Relaxed structures: Pm-3m TiRe(100) on I-4 ZnIn2Te4(100)

8 cells of TiRe(100) on 1 of ZnIn2Te4(100), with [010] along [010]; the film is strained by +0.0% and −0.7% in the plane and +0.6% along its normal. The learned potential PET-MAD placed the film on the substrate, for up to three pairs of terminations. DFT then relaxed up to 6 Å on each side of the interface, with the rest of the substrate held and the rest of the film rigid, and the same atoms of each slab alone.

The interface (16 In, 32 Re, 32 Te, 32 Ti and 8 Zn atoms), relaxed in r2SCAN+rVV10:
120
Lattice="6.1529 0 0 0 12.3832 0 0 0 50.4" pbc="T T F"
Te 1.627 7.568 7.129
Te 4.676 10.902 7.063
In 0.036 9.179 8.633
Zn 2.68 6.663 9.222
In 3.502 11.873 9.276
Te 1.449 4.566 10.211
Te 4.843 1.67 10.341
Te 4.487 7.923 10.572
Te 1.483 10.669 10.668
Zn 0.001 0.03 12.005
In 3.058 3.113 12
In 6.142 6.186 12.004
Te 4.524 10.746 13.306
Te 1.766 7.829 13.443
Te 1.31 1.637 13.625
Te 4.705 4.555 13.762
In 3.076 0 15.072
Zn 3.076 6.192 15.072
In 0 9.287 15.072
Te 1.447 4.555 16.382
Te 4.843 1.637 16.519
Te 4.387 7.829 16.701
Te 1.629 10.746 16.838
Zn 0 0 18.148
In 3.076 3.096 18.148
In 0 6.192 18.148
Te 4.524 10.746 19.459
Te 1.766 7.829 19.596
Te 1.31 1.637 19.777
Te 4.705 4.555 19.915
In 3.076 0 21.225
Zn 3.076 6.192 21.225
In 0 9.287 21.225
Te 1.447 4.555 22.535
Te 4.843 1.637 22.672
Te 4.387 7.829 22.854
Te 1.629 10.746 22.991
Zn 0 0 24.301
In 3.076 3.096 24.301
In 0 6.192 24.301
Te 4.524 10.746 25.612
Te 1.766 7.829 25.749
Te 1.31 1.637 25.93
Te 4.705 4.555 26.067
Zn 2.742 5.918 27.067
In 3.087 0.034 27.375
In 5.896 9.07 27.587
Te 5.111 1.365 28.653
Te 1.731 4.252 28.686
Te 1.924 10.351 28.963
In 4.334 3.669 30.11
Te 4.771 6.675 30.335
Te 1.611 1.636 31.136
Te 4.712 10.883 31.224
In 1.571 5.043 31.333
Zn 1.594 10.959 31.51
Re 5.903 3.086 32.726
Re 3.295 6.839 32.696
Re 6.107 6.826 32.727
Re 3.413 3.096 32.754
Re 3.342 0.333 32.861
Re 6.037 0.35 32.86
Re 0.057 9.224 32.87
Re 3.18 9.241 32.864
Ti 1.611 4.881 34.219
Ti 4.683 4.921 34.309
Ti 1.614 11.039 34.325
Ti 1.604 1.771 34.379
Ti 4.69 11.001 34.418
Ti 4.685 1.749 34.524
Ti 1.623 7.923 34.541
Ti 4.689 7.954 34.592
Re 0.086 0.201 35.913
Re 3.136 0.2 35.914
Re 0.083 3.348 35.865
Re 3.135 3.348 35.87
Re 0.085 6.377 35.921
Re 3.144 6.375 35.928
Re 0.091 9.513 35.955
Re 3.139 9.513 35.957
Ti 1.611 1.776 37.466
Ti 4.688 1.776 37.491
Ti 1.611 4.847 37.459
Ti 4.689 4.854 37.466
Ti 1.614 7.948 37.517
Ti 4.692 7.952 37.525
Ti 1.614 11.066 37.479
Ti 4.691 11.058 37.488
Re 0.076 0.219 39.035
Re 3.152 0.219 39.035
Re 0.076 3.314 39.035
Re 3.152 3.314 39.035
Re 0.076 6.41 39.035
Re 3.152 6.41 39.035
Re 0.076 9.506 39.035
Re 3.152 9.506 39.035
Ti 1.615 1.77 40.568
Ti 4.692 1.77 40.568
Ti 1.615 4.866 40.568
Ti 4.692 4.866 40.568
Ti 1.615 7.962 40.568
Ti 4.692 7.962 40.568
Ti 1.615 11.057 40.568
Ti 4.692 11.057 40.568
Re 0.075 0.218 42.209
Re 3.152 0.218 42.209
Re 0.075 3.314 42.209
Re 3.152 3.314 42.209
Re 0.075 6.41 42.209
Re 3.152 6.41 42.209
Re 0.075 9.505 42.209
Re 3.152 9.505 42.209
Ti 1.616 1.767 43.581
Ti 4.693 1.767 43.581
Ti 1.616 4.863 43.581
Ti 4.693 4.863 43.581
Ti 1.616 7.959 43.581
Ti 4.693 7.959 43.581
Ti 1.616 11.054 43.581
Ti 4.693 11.054 43.581

The strained slab of Pm-3m TiRe(100) alone (32 Re and 32 Ti atoms), relaxed in r2SCAN+rVV10:
64
Lattice="6.1529 0 0 0 12.3832 0 0 0 24" pbc="T T F"
Re 2.85 0.911 6.671
Re 5.396 0.906 6.671
Re 2.852 3.457 6.672
Re 5.399 3.453 6.671
Re 2.854 7.105 6.671
Re 5.4 7.097 6.671
Re 5.395 9.643 6.672
Re 2.849 9.651 6.671
Ti 1.049 5.278 7.972
Ti 1.048 11.469 7.972
Ti 1.048 2.182 8.181
Ti 4.125 5.278 8.175
Ti 1.048 8.374 8.181
Ti 4.124 11.47 8.176
Ti 4.125 2.182 8.433
Ti 4.125 8.373 8.433
Re 2.557 0.604 9.702
Re 5.692 0.604 9.702
Re 2.557 3.76 9.701
Re 5.692 3.76 9.702
Re 2.557 6.795 9.701
Re 5.693 6.795 9.702
Re 2.556 9.952 9.702
Re 5.692 9.952 9.702
Ti 1.048 5.278 11.247
Ti 1.048 11.469 11.247
Ti 1.048 2.182 11.278
Ti 4.125 2.182 11.321
Ti 4.125 5.278 11.276
Ti 1.048 8.373 11.278
Ti 4.125 8.373 11.321
Ti 4.124 11.469 11.276
Re 2.587 0.635 12.822
Re 5.663 0.635 12.822
Re 2.587 3.731 12.822
Re 5.663 3.731 12.822
Re 2.587 6.826 12.822
Re 5.663 6.826 12.822
Re 2.587 9.922 12.822
Re 5.663 9.922 12.822
Ti 1.05 2.186 14.355
Ti 4.126 2.186 14.355
Ti 1.05 5.282 14.355
Ti 4.126 5.282 14.355
Ti 1.05 8.378 14.355
Ti 4.126 8.378 14.355
Ti 1.05 11.473 14.355
Ti 4.126 11.473 14.355
Re 2.587 0.634 15.996
Re 5.663 0.634 15.996
Re 2.587 3.73 15.996
Re 5.663 3.73 15.996
Re 2.587 6.826 15.996
Re 5.663 6.826 15.996
Re 2.587 9.921 15.996
Re 5.663 9.921 15.996
Ti 1.051 2.183 17.368
Ti 4.127 2.183 17.368
Ti 1.051 5.279 17.368
Ti 4.127 5.279 17.368
Ti 1.051 8.375 17.368
Ti 4.127 8.375 17.368
Ti 1.051 11.47 17.368
Ti 4.127 11.47 17.368

The interface (16 In, 32 Re, 32 Te, 32 Ti and 8 Zn atoms), relaxed in r2SCAN+rVV10:
120
Lattice="6.1529 0 0 0 12.3832 0 0 0 50.4" pbc="T T F"
Te 1.627 7.568 7.228
Te 4.676 10.902 7.162
In 0.036 9.179 8.733
Zn 2.68 6.663 9.322
In 3.502 11.873 9.376
Te 1.449 4.566 10.31
Te 4.843 1.67 10.441
Te 4.487 7.923 10.671
Te 1.483 10.669 10.767
Zn 0.001 0.03 12.104
In 3.058 3.113 12.099
In 6.142 6.186 12.103
Te 4.524 10.746 13.405
Te 1.766 7.829 13.542
Te 1.31 1.637 13.724
Te 4.705 4.555 13.861
In 3.076 0 15.171
Zn 3.076 6.192 15.171
In 0 9.287 15.171
Te 1.447 4.555 16.482
Te 4.843 1.637 16.619
Te 4.387 7.829 16.801
Te 1.629 10.746 16.938
Zn 0 0 18.248
In 3.076 3.096 18.248
In 0 6.192 18.248
Te 4.524 10.746 19.558
Te 1.766 7.829 19.695
Te 1.31 1.637 19.877
Te 4.705 4.555 20.014
In 3.076 0 21.324
Zn 3.076 6.192 21.324
In 0 9.287 21.324
Te 1.447 4.555 22.635
Te 4.843 1.637 22.772
Te 4.387 7.829 22.953
Te 1.629 10.746 23.09
Zn 0 0 24.401
In 3.076 3.096 24.401
In 0 6.192 24.401
Te 4.524 10.746 25.711
Te 1.766 7.829 25.848
Te 1.31 1.637 26.03
Te 4.705 4.555 26.167
Zn 2.632 5.806 27.023
In 2.509 11.65 27.526
In 0.237 9.745 27.668
In 3.622 2.527 28.423
Te 1.305 4.508 28.72
Te 5.221 7.741 29.644
Te 4.706 12.042 29.627
In 2.062 6.675 30.373
Te 1.609 1.131 30.89
Te 4.688 3.908 30.991
Zn 4.694 9.918 31.029
Te 1.699 9.951 30.964
Ti 0.073 11.689 32.543
Ti 3.273 11.719 32.496
Ti 3.188 8.308 32.608
Ti 0.08 8.402 32.629
Ti 0.082 2.387 32.75
Ti 0.111 5.453 32.737
Ti 3.169 2.383 32.756
Ti 3.118 5.427 32.766
Re 4.718 10.067 33.939
Re 1.652 10.075 33.979
Re 1.64 0.783 34.073
Re 4.716 0.788 34.077
Re 1.62 6.978 34.145
Re 4.71 6.961 34.13
Re 1.621 3.898 34.16
Re 4.705 3.907 34.181
Ti 0.112 11.604 35.623
Ti 3.179 11.601 35.615
Ti 0.096 2.317 35.723
Ti 3.175 2.316 35.724
Ti 0.092 5.442 35.745
Ti 0.099 8.563 35.662
Ti 3.175 8.558 35.658
Ti 3.168 5.439 35.751
Re 1.644 0.761 37.222
Re 4.72 0.759 37.234
Re 1.64 6.997 37.247
Re 4.715 6.996 37.248
Re 1.644 10.078 37.208
Re 4.719 10.081 37.201
Re 1.639 3.871 37.264
Re 4.716 3.873 37.258
Ti 0.107 2.328 38.771
Ti 3.183 2.328 38.771
Ti 0.107 5.423 38.771
Ti 3.183 5.423 38.771
Ti 0.107 8.519 38.771
Ti 3.183 8.519 38.771
Ti 0.107 11.615 38.771
Ti 3.183 11.615 38.771
Re 1.645 0.779 40.331
Re 4.721 0.779 40.331
Re 1.645 3.875 40.331
Re 4.721 3.875 40.331
Re 1.645 6.971 40.331
Re 4.721 6.971 40.331
Re 1.645 10.067 40.331
Re 4.721 10.067 40.331
Ti 0.109 2.328 41.876
Ti 3.185 2.328 41.876
Ti 0.109 5.424 41.876
Ti 3.185 5.424 41.876
Ti 0.109 8.52 41.876
Ti 3.185 8.52 41.876
Ti 0.109 11.616 41.876
Ti 3.185 11.616 41.876
Re 1.65 0.781 43.261
Re 4.726 0.781 43.261
Re 1.65 3.877 43.261
Re 4.726 3.877 43.261
Re 1.65 6.973 43.261
Re 4.726 6.973 43.261
Re 1.65 10.069 43.261
Re 4.726 10.069 43.261

The strained slab of Pm-3m TiRe(100) alone (32 Re and 32 Ti atoms), relaxed in r2SCAN+rVV10:
64
Lattice="6.1529 0 0 0 12.3832 0 0 0 24" pbc="T T F"
Ti 0.132 2.325 6.727
Ti 3.208 2.325 6.727
Ti 0.132 5.42 6.727
Ti 3.208 5.42 6.727
Ti 0.132 8.516 6.727
Ti 3.208 8.516 6.727
Ti 0.132 11.612 6.727
Ti 3.208 11.612 6.727
Re 1.669 0.776 8.096
Re 4.745 0.776 8.096
Re 1.669 3.872 8.096
Re 4.745 3.872 8.096
Re 1.669 6.968 8.096
Re 4.745 6.968 8.096
Re 1.669 10.064 8.096
Re 4.745 10.064 8.096
Ti 0.13 2.324 9.732
Ti 3.207 2.324 9.732
Ti 0.13 5.42 9.732
Ti 3.207 5.42 9.732
Ti 0.13 8.516 9.732
Ti 3.207 8.516 9.732
Ti 0.13 11.612 9.732
Ti 3.206 11.612 9.732
Re 1.668 0.776 11.271
Re 4.745 0.776 11.271
Re 1.668 3.872 11.271
Re 4.745 3.872 11.271
Re 1.668 6.968 11.271
Re 4.745 6.968 11.271
Re 1.668 10.063 11.271
Re 4.745 10.063 11.271
Ti 0.13 2.324 12.803
Ti 3.207 2.324 12.803
Ti 0.13 5.42 12.803
Ti 3.207 5.42 12.803
Ti 0.13 8.515 12.803
Ti 3.207 8.515 12.803
Ti 0.13 11.611 12.803
Ti 3.207 11.611 12.803
Re 1.668 0.776 14.364
Re 4.745 0.776 14.364
Re 1.668 3.872 14.364
Re 4.745 3.872 14.364
Re 1.668 6.967 14.364
Re 4.745 6.967 14.364
Re 1.668 10.063 14.364
Re 4.745 10.063 14.364
Ti 0.132 2.324 15.909
Ti 3.209 2.324 15.909
Ti 0.132 5.42 15.909
Ti 3.209 5.42 15.909
Ti 0.132 8.516 15.909
Ti 3.209 8.516 15.909
Ti 0.132 11.612 15.909
Ti 3.209 11.612 15.909
Re 1.673 0.777 17.294
Re 4.75 0.777 17.294
Re 1.673 3.873 17.294
Re 4.75 3.873 17.294
Re 1.673 6.969 17.294
Re 4.75 6.969 17.294
Re 1.673 10.065 17.294
Re 4.75 10.065 17.294
